Relaxed surfaces of Pd3S4 (R-3m)

Miller indices refer to the conventional cell with roughly a = 3.5 Å, c = 32.6 Å. A slab's termination, or an adsorbate's site, needn't be the most stable one. Unless it was free, the lattice is the bulk crystal's, which may come from another functional.

A (0001) slab (3 Pd and 4 S atoms), relaxed in r2SCAN+rVV10 with the first 4 atoms held:
7
Lattice="3.5788 0 0 -1.7894 3.0993 0 0 0 22.849" pbc="T T F"
S 0 0 5.892
Pd 0 2.066 6.915
Pd 1.789 1.033 8.62
S 0 0 9.658
S 0 2.066 12.024
Pd 1.789 1.033 13.236
S 0 0 14.46

A (0001) slab with O2H added as an adsorbate (1 H, 2 O, 9 Pd and 12 S atoms), relaxed in r2SCAN+rVV10 with the first 9 atoms held:
24
Lattice="0 6.1987 0 -5.3682 3.0993 0 0 0 22.849" pbc="T T F"
S 0 0 5.889
S -1.789 3.099 5.889
S -3.579 6.199 5.889
Pd -1.789 1.033 7.113
Pd -3.579 4.132 7.113
Pd 0 4.132 7.113
S -3.579 2.066 8.325
S 0 2.066 8.325
S -1.789 5.166 8.325
S -0.006 0.013 10.704
S -1.782 3.106 10.738
S -3.583 6.21 10.745
Pd -1.786 1.042 11.776
Pd -3.582 4.132 11.755
Pd -0.001 4.156 11.775
Pd -5.357 5.218 13.438
Pd -3.536 2.06 13.463
Pd -1.85 5.141 13.456
S -0.02 6.202 14.301
S -1.77 3.093 14.546
S -3.59 6.223 14.558
O -0.186 6.177 15.967
O -4.391 3.677 16.585
H -4.621 4.624 16.552

A (0001) slab with O2H added as an adsorbate (1 H, 2 O, 9 Pd and 12 S atoms), relaxed in r2SCAN+rVV10 with the first 12 atoms held:
24
Lattice="0 6.1987 0 -5.3682 3.0993 0 0 0 22.849" pbc="T T F"
S 0 0 5.892
S -1.789 3.099 5.892
S -3.579 6.199 5.892
Pd -3.579 2.066 6.915
Pd 0 2.066 6.915
Pd -1.789 5.166 6.915
Pd -1.789 1.033 8.62
Pd -3.579 4.132 8.62
Pd 0 4.132 8.62
S 0 0 9.658
S -1.789 3.099 9.658
S -3.579 6.199 9.658
S -3.581 2.076 11.931
S -5.347 5.157 11.938
S -1.766 5.168 11.918
Pd -3.523 4.15 13.191
Pd -5.356 7.187 13.182
Pd -1.815 7.243 13.17
S -0.004 6.199 14.272
S -1.785 3.093 14.428
S -3.553 6.207 14.43
O -0.12 5.987 15.914
H -1.093 1.307 16.511
O -0.145 1.089 16.564

A (0001) slab (9 Pd and 12 S atoms), relaxed in r2SCAN+rVV10 with the first 9 atoms held:
21
Lattice="0 6.1987 0 -5.3682 3.0993 0 0 0 22.849" pbc="T T F"
S 0 0 5.889
S -1.789 3.099 5.889
S -3.579 6.199 5.889
Pd -1.789 1.033 7.113
Pd -3.579 4.132 7.113
Pd 0 4.132 7.113
S -3.579 2.066 8.325
S 0 2.066 8.325
S -1.789 5.166 8.325
S -0.002 0.008 10.67
S -1.792 3.106 10.685
S -3.581 6.205 10.686
Pd -1.787 1.038 11.734
Pd -3.586 4.136 11.734
Pd -0.003 4.147 11.734
Pd -3.576 2.072 13.429
Pd -0.001 2.081 13.427
Pd -1.8 5.17 13.43
S -0.005 0.008 14.437
S -1.79 3.106 14.453
S -3.583 6.208 14.455
